Relaxed point defects in Ni5Ge3 (C2/c)

Each is one defect in a periodic cell, named by the atoms that it adds and removes. Nearby atoms may have rearranged, and its site needn't be the most stable one. Unless it was free, the lattice is the bulk crystal's, which may come from another functional.

One Ni vacancy (Ge36Ni59), relaxed in r2SCAN:
95
Lattice="-11.6303 0 -0.0246 -15.524 0 -10.0149 21.3138 -10.0112 -4.9459" pbc="T T T"
Ni 0.975 -9.439 -13.667
Ni 3.006 -8.385 -12.47
Ni -4.735 -8.333 -12.506
Ni -1.151 -8.339 -12.485
Ni -14.455 -5.062 -12.513
Ni 0.918 -7.235 -11.28
Ge -4.681 -6.217 -11.259
Ni -16.547 -3.89 -11.309
Ge -18.664 -2.91 -11.264
Ge -10.504 -2.874 -11.27
Ge -14.557 -2.655 -11.252
Ge 1.139 -9.558 -11.241
Ge 4.635 -9.587 -11.215
Ge 8.709 -9.32 -11.179
Ni -6.76 -7.268 -11.198
Ge -1.197 -6.25 -11.24
Ge -8.733 -5.982 -11.235
Ni -12.584 -3.929 -11.198
Ni -0.947 -8.36 -9.99
Ni 2.767 -8.384 -9.966
Ni 6.873 -8.293 -9.974
Ni -6.788 -5.018 -9.995
Ni -3.051 -5.037 -9.99
Ni -10.558 -4.941 -10.002
Ni -20.51 -1.695 -10.013
Ni -16.338 -1.581 -9.993
Ni -12.657 -1.613 -9.989
Ni 4.794 -9.447 -8.805
Ni -1.021 -6.1 -8.826
Ge -12.424 -3.775 -8.776
Ni -6.836 -2.756 -8.833
Ge -22.404 -0.583 -8.786
Ge -18.222 -0.439 -8.778
Ge -14.521 -0.41 -8.788
Ni 8.749 -9.425 -8.669
Ge 0.96 -7.363 -8.716
Ge -3.124 -7.107 -8.727
Ge 5.011 -7.123 -8.735
Ni 2.925 -6.077 -8.664
Ge -4.856 -4.013 -8.732
Ge -8.946 -3.754 -8.729
Ni -14.516 -2.743 -8.69
Ni 10.75 -8.368 -7.468
Ni 2.945 -8.32 -7.471
Ni 6.647 -8.317 -7.477
Ni -6.685 -5.036 -7.504
Ni -2.898 -4.991 -7.496
Ni 0.828 -4.977 -7.475
Ni -12.499 -1.707 -7.51
Ni -8.707 -1.656 -7.506
Ni -16.613 -1.649 -7.515
Ni -14.572 -0.567 -6.387
Ni 8.664 -7.235 -6.283
Ni -8.768 -3.901 -6.313
Ge 8.897 -9.552 -6.224
Ge 12.346 -9.583 -6.161
Ge 16.47 -9.336 -6.196
Ni 0.996 -7.281 -6.172
Ge 6.553 -6.252 -6.214
Ge 3.074 -6.223 -6.234
Ge -0.976 -5.987 -6.239
Ni -4.826 -3.941 -6.178
Ge -10.87 -2.908 -6.246
Ge -2.743 -2.892 -6.245
Ge -6.789 -2.64 -6.245
Ni -10.641 -0.584 -6.234
Ni 6.786 -8.359 -4.98
Ni 10.563 -8.393 -4.965
Ni 4.709 -5.064 -4.976
Ni -2.792 -4.962 -4.994
Ni 1.003 -5.049 -4.979
Ni -12.736 -1.72 -5.017
Ni -4.784 -1.692 -5.004
Ni -8.625 -1.607 -5.012
Ni 14.639 -8.304 -4.947
Ni 6.748 -6.108 -3.798
Ni 0.935 -2.773 -3.816
Ge -14.536 -0.69 -3.762
Ge -10.471 -0.447 -3.769
Ge 8.732 -7.38 -3.718
Ge 12.702 -7.309 -3.738
Ge 4.64 -7.119 -3.705
Ni 10.703 -6.101 -3.684
Ge 2.903 -4.052 -3.722
Ge -4.665 -3.787 -3.749
Ge -1.164 -3.783 -3.715
Ni -6.757 -2.753 -3.728
Ge -6.998 -0.432 -3.714
Ni 4.871 -4.99 -2.484
Ni 8.605 -4.979 -2.475
Ni -4.764 -1.692 -2.497
Ni -0.933 -1.652 -2.494
Ni -8.842 -1.649 -2.506
Ni -6.859 -0.548 -1.277
Ni -2.864 -0.601 -1.194

One Ge vacancy (Ge35Ni60, net moment 1.5 μB), relaxed in r2SCAN:
95
Lattice="-11.6303 0 -0.0246 -15.524 0 -10.0149 21.3138 -10.0112 -4.9459" pbc="T T T"
Ni -2.954 -9.462 -13.753
Ni 0.967 -9.442 -13.669
Ni 2.932 -8.366 -12.475
Ni -4.839 -8.333 -12.491
Ni -1.105 -8.288 -12.465
Ni -14.447 -5.051 -12.507
Ni -10.677 -4.998 -12.495
Ge 4.64 -9.535 -11.287
Ni 0.89 -7.24 -11.264
Ge -4.688 -6.219 -11.286
Ge -8.739 -5.99 -11.282
Ni -16.523 -3.893 -11.312
Ge -18.615 -2.874 -11.258
Ge 1.141 -9.565 -11.236
Ge 8.701 -9.32 -11.187
Ni -6.77 -7.238 -11.207
Ge -1.204 -6.226 -11.185
Ni -12.595 -3.901 -11.211
Ge -10.489 -2.89 -11.248
Ge -14.559 -2.602 -11.242
Ni 2.779 -8.355 -9.986
Ni -1.009 -8.349 -9.958
Ni 6.882 -8.3 -9.977
Ni -10.582 -4.976 -9.997
Ni -6.819 -4.984 -9.996
Ni -3.047 -5.024 -9.978
Ni -20.472 -1.69 -10.036
Ni -12.597 -1.673 -10.002
Ni -16.387 -1.586 -10.023
Ni 4.792 -9.43 -8.839
Ge 5.011 -7.11 -8.767
Ge -12.453 -3.793 -8.774
Ge -8.947 -3.766 -8.763
Ni -6.846 -2.745 -8.8
Ge -22.303 -0.711 -8.773
Ge -18.223 -0.406 -8.806
Ge -14.787 -0.383 -8.769
Ge 0.953 -7.354 -8.734
Ge -3.161 -7.092 -8.688
Ni -1.051 -6.116 -8.743
Ge -4.865 -4.007 -8.74
Ni -14.526 -2.716 -8.695
Ni 2.925 -6.074 -8.646
Ni 8.72 -9.395 -8.549
Ni 2.919 -8.339 -7.492
Ni 6.663 -8.238 -7.477
Ni -6.619 -5.095 -7.477
Ni -2.946 -5.044 -7.471
Ni 0.808 -4.956 -7.473
Ni -12.483 -1.737 -7.495
Ni -8.746 -1.673 -7.502
Ni -16.62 -1.622 -7.527
Ni 10.766 -8.369 -7.444
Ni -8.759 -3.934 -6.351
Ge -6.793 -2.658 -6.251
Ni -14.588 -0.593 -6.338
Ge 12.407 -9.546 -6.176
Ge 16.481 -9.307 -6.222
Ni 1.025 -7.212 -6.214
Ge 3.152 -6.247 -6.23
Ge 6.856 -6.249 -6.192
Ge -1.083 -6.109 -6.216
Ni -4.81 -3.908 -6.18
Ge -10.855 -2.904 -6.23
Ge -2.702 -2.917 -6.239
Ni -10.634 -0.577 -6.183
Ge 8.797 -9.248 -6.112
Ni 6.765 -8.327 -4.992
Ni 10.616 -8.333 -4.971
Ni 14.639 -8.31 -4.957
Ni -2.819 -5.017 -4.982
Ni 0.999 -5.005 -4.989
Ni 4.731 -5.007 -4.969
Ni -12.721 -1.68 -4.992
Ni -4.863 -1.661 -5.014
Ni -8.621 -1.643 -5.01
Ni 6.737 -6.096 -3.798
Ge -4.669 -3.777 -3.759
Ni 0.926 -2.763 -3.785
Ge -14.546 -0.676 -3.783
Ge -10.518 -0.439 -3.756
Ge -6.991 -0.424 -3.761
Ni 8.721 -7.399 -3.747
Ge 4.652 -7.111 -3.724
Ge 12.786 -7.128 -3.742
Ni 10.707 -6.092 -3.698
Ge 2.905 -4.023 -3.735
Ge -1.172 -3.773 -3.731
Ni -6.759 -2.737 -3.676
Ni 8.623 -4.968 -2.492
Ni -4.725 -1.697 -2.515
Ni -8.853 -1.587 -2.511
Ni -0.952 -1.649 -2.48
Ni -6.816 -0.568 -1.327
Ni -2.832 -0.546 -1.242
